Relaxed crystal structures

Nb6SnTe (Pm-3), relaxed in r2SCAN:
{"group": "Pm-3", "cell": {"a": 5.284}, "sites": [["Nb", "6f", 0.2489, 0, 0.5], ["Te", "1a", 0, 0, 0], ["Sn", "1b", 0.5, 0.5, 0.5]]}

Nb6GeAs (Pm-3), relaxed in r2SCAN:
{"group": "Pm-3", "cell": {"a": 5.136}, "sites": [["Nb", "6f", 0.2487, 0, 0.5], ["As", "1a", 0, 0, 0], ["Ge", "1b", 0.5, 0.5, 0.5]]}
